Relaxed surfaces of CuNa3Ta4O12 (Pm)

Miller indices refer to the conventional cell with roughly a = 5.5 Å, b = 7.7 Å, c = 5.4 Å, beta = 90.1°. A slab's termination, or an adsorbate's site, needn't be the most stable one. Unless it was free, the lattice is the bulk crystal's, which may come from another functional.

A (120) slab (4 Cu, 12 Na, 48 O and 16 Ta atoms), relaxed in r2SCAN with the first 28 atoms held:
80
Lattice="5.3804 0 0 -0.0692 13.5094 0 0 0 27.296" pbc="T T F"
O 4.909 4.787 11.405
Na 2.641 11.491 11.369
O 1.085 2.457 11.669
O 3.674 9.513 12.063
O 1.05 8.775 12.296
O 3.709 2.495 12.441
Na 0.011 6.704 12.739
Cu 0.044 13.343 12.659
Ta 5.351 3.467 12.823
Ta 5.316 10.208 12.842
O 2.102 0.136 12.87
O 3.038 6.938 12.902
O 1.519 4.656 13.32
O 4.191 11.888 13.512
O 1.484 11.087 13.784
O 4.226 4.678 14.166
O 0.339 2.33 14.397
Na 2.571 9.021 14.352
Ta 2.623 12.539 14.438
Na 2.676 2.531 14.537
Ta 2.657 5.773 14.454
O 4.875 9.337 14.572
O 1.05 7.007 14.836
O 3.709 0.554 15.23
O 1.015 13.325 15.463
O 3.674 7.045 15.608
Cu 0.079 4.384 15.826
Na -0.024 11.254 15.906
O 2.555 2.695 6.928
O 3.305 9.43 7.017
Cu 4.714 8.341 7.459
Na 2.731 0.524 7.723
O 0.299 6.974 8.146
Na 2.498 7.108 8.241
O 1.058 11.48 8.27
O 4.893 0.299 8.367
Ta 2.538 3.651 8.42
Ta 2.537 10.326 8.438
O 3.657 5.145 8.622
O 0.818 4.208 8.932
O 3.756 11.405 9.27
Ta -0.002 12.601 9.592
Na 5.313 2.16 9.686
Ta 5.293 5.902 9.656
O 2.138 9.048 9.689
O 3.046 2.462 9.759
O 1.666 0.103 10.084
O 4.111 7.223 10.397
O 1.488 6.534 10.597
O 4.291 0.17 11
O 0.312 11.306 11.225
Ta 2.684 1.205 11.394
Na 2.639 4.583 11.402
Ta 2.634 8.002 11.383
Ta 5.345 1.3 16.014
O 2.052 4.71 15.987
Ta 5.313 8.07 16.002
O 2.996 11.517 16.034
O 1.46 9.195 16.489
O 4.228 2.942 16.605
O 1.54 2.07 16.915
O 4.175 9.195 17.225
Na 2.583 0.007 17.435
O 0.348 6.77 17.495
Na 2.634 7.105 17.591
O 4.875 0.371 17.737
Ta 2.692 3.386 17.782
Ta 2.618 10.169 17.781
O 1.112 11.551 18.032
O 3.513 5.139 18.497
O 0.986 4.054 18.793
Ta 5.295 5.572 18.863
Ta 5.158 12.48 18.942
O 3.58 11.479 18.959
O 3.224 2.354 19.124
O 2.126 9.039 19.132
Na 0.043 2.034 19.838
Cu 1.117 7.828 19.994
O 0.283 13.327 20.412
O 0.074 6.413 20.477

A (010) slab (4 Cu, 12 Na, 48 O and 16 Ta atoms), relaxed in r2SCAN with the first 32 atoms held:
80
Lattice="5.544 0 0 0.0672 10.7606 0 0 0 30.336" pbc="T T F"
O 1.24 4.254 12.856
O 1.273 9.634 12.856
O 3.985 3.802 12.956
O 4.019 9.182 12.956
Ta 5.543 2.654 13.248
Ta 2.735 5.358 13.227
Ta 5.577 8.034 13.248
Ta 2.768 10.738 13.227
O 1.696 1.626 13.469
O 1.73 7.007 13.469
O 4.469 1.092 13.637
O 4.503 6.472 13.637
Na 2.929 2.652 15.168
O 5.559 3.244 15.168
O 2.699 4.99 15.168
Cu 5.203 5.235 15.168
Na 2.963 8.032 15.168
O 5.592 8.624 15.168
O 2.732 10.37 15.168
Cu 5.237 10.615 15.168
O 4.469 1.092 16.699
O 4.503 6.472 16.699
O 1.696 1.626 16.867
O 1.73 7.007 16.867
Ta 5.543 2.654 17.088
Ta 2.735 5.358 17.109
Ta 5.577 8.034 17.088
Ta 2.768 10.738 17.109
O 3.985 3.802 17.38
O 4.019 9.182 17.38
O 1.24 4.254 17.48
O 1.273 9.634 17.48
Na 2.374 8.235 7.13
O 0.075 8.638 7.439
O 2.855 10.34 7.481
Cu 5.052 10.444 7.625
O 4.55 1.187 8.819
O 4.342 6.529 8.908
O 1.654 6.88 8.953
O 1.676 1.63 9.166
Ta 5.518 8.088 9.211
Ta 2.747 10.712 9.249
O 4.089 3.902 9.442
Ta 0.051 2.62 9.465
O 1.314 4.212 9.456
Ta 2.822 5.46 9.469
O 4.052 9.224 9.746
O 1.308 9.567 9.736
Na 2.707 2.663 11.237
Na 5.452 5.377 11.23
O 5.546 2.271 11.283
O 2.971 5.821 11.274
O 0.132 7.641 11.328
Na 2.586 8.22 11.298
Na 5.35 10.562 11.289
O 2.991 0.427 11.351
O 0.098 2.261 19.008
Na 2.552 2.84 19.038
Na 5.316 5.182 19.047
O 3.025 5.807 18.985
O 2.937 0.44 19.062
O 5.58 7.652 19.053
Na 2.741 8.043 19.099
Na 5.485 10.757 19.106
O 4.019 3.844 20.59
O 1.274 4.186 20.6
Ta 2.788 0.08 20.867
Ta 0.084 8.001 20.871
O 4.123 9.282 20.894
O 1.347 9.593 20.88
Ta 5.484 2.708 21.125
Ta 2.713 5.331 21.087
O 1.709 7.011 21.17
O 4.308 1.148 21.428
O 1.621 1.499 21.383
O 4.583 6.567 21.517
Cu 5.019 5.064 22.711
O 0.041 3.258 22.897
O 2.821 4.96 22.855
Na 2.34 2.855 23.207

A (001) slab (2 Cu, 6 Na, 24 O and 8 Ta atoms), relaxed in r2SCAN with the first 16 atoms held:
40
Lattice="5.544 0 0 0 7.718 0 0 0 25.2089" pbc="T T F"
O 2.944 3.859 10.834
Ta 2.668 1.941 11.274
Na 5.276 3.859 11.33
Ta 2.668 5.777 11.274
Cu 5.136 0 11.398
O 2.631 0 11.642
O 1.173 2.312 12.379
O 1.173 5.406 12.379
O 3.918 2.212 12.83
O 3.918 5.506 12.83
O 5.492 0 13.388
Na 2.539 3.859 13.909
Na 2.862 0 13.98
Ta 5.476 1.92 13.978
Ta 5.476 5.798 13.978
O 5.542 3.859 14.359
O 4.03 2.009 7.614
O 4.03 5.709 7.614
Na 2.756 0 8.077
O 0.328 0 8.178
Na 2.758 3.859 8.393
Ta 5.444 1.868 8.703
O 0.29 3.859 8.712
Ta 5.444 5.85 8.703
O 1.834 1.751 9.586
O 1.834 5.967 9.586
O 4.56 1.613 10.327
O 4.56 6.105 10.327
O 1.727 1.732 15.017
O 1.727 5.986 15.017
O 4.459 1.736 15.574
O 4.459 5.982 15.574
Ta 2.655 1.855 16.609
Ta 2.655 5.863 16.609
O 2.986 3.859 16.776
Na 5.488 3.859 16.859
O 3.146 0 17.051
O 1.188 1.827 17.746
O 1.188 5.891 17.746
Cu 0.688 0 17.802

A (011) slab (3 Cu, 9 Na, 36 O and 12 Ta atoms), relaxed in r2SCAN with the first 26 atoms held:
60
Lattice="5.544 0 0 0.0336 9.4083 0 0 0 29.597" pbc="T T F"
O 4.436 2.623 11.946
O 3.952 7.244 11.864
Ta 2.668 1.65 12.625
Ta 5.509 6.347 12.638
O 1.173 0.714 13.32
O 1.662 5.578 13.355
O 3.918 0.537 13.747
O 4.436 5.135 13.697
Na 2.573 7.978 13.69
Cu 5.136 3.171 13.837
O 2.631 3.031 14.038
O 0.032 7.72 14.06
Ta 2.668 4.834 14.846
Ta 5.476 0.12 14.856
O 5.492 2.033 15.47
O 2.944 6.659 15.582
O 1.662 9.122 15.825
Na 2.862 1.694 15.956
O 1.173 4.507 15.964
Na 5.276 6.375 15.989
O 3.918 4.167 16.277
O 4.436 8.955 16.36
Ta 2.668 7.981 17.039
Ta 5.476 3.271 17.052
O 1.173 7.045 17.733
O 1.629 2.502 17.769
Na 4.727 2.747 6.945
O 5.271 0.673 6.991
Ta 0.114 9.376 8.607
O 5.263 3.734 8.812
O 1.772 8.551 8.779
Cu 3.96 4.959 9.072
O 4.375 8.257 9.311
O 2.711 6.078 9.677
O 0.126 1.321 9.886
Ta 2.704 7.802 10.354
Ta 0.099 3.187 10.594
O 5.549 5.006 11.232
O 2.884 0.319 11.268
O 1.815 2.92 11.342
O 1.175 7.547 11.53
Na 2.92 4.881 11.634
Na 5.214 9.35 11.701
Na 2.478 4.934 17.974
O 4.49 2.012 18.226
O 3.913 6.778 18.154
O 0.09 4.591 18.489
O 2.638 9.307 18.538
Cu 5.048 0.437 19.041
Ta 2.595 1.727 19.146
Ta 5.471 6.567 19.235
O 5.402 8.29 19.917
O 3.109 3.471 20.048
O 1.709 6.21 20.276
O 1.452 1.418 20.511
Na 5.532 3.255 20.472
Na 1.879 8.553 20.835
O 4.682 5.744 20.884
Ta 2.942 5.055 21.091
O 2.516 4.684 22.741
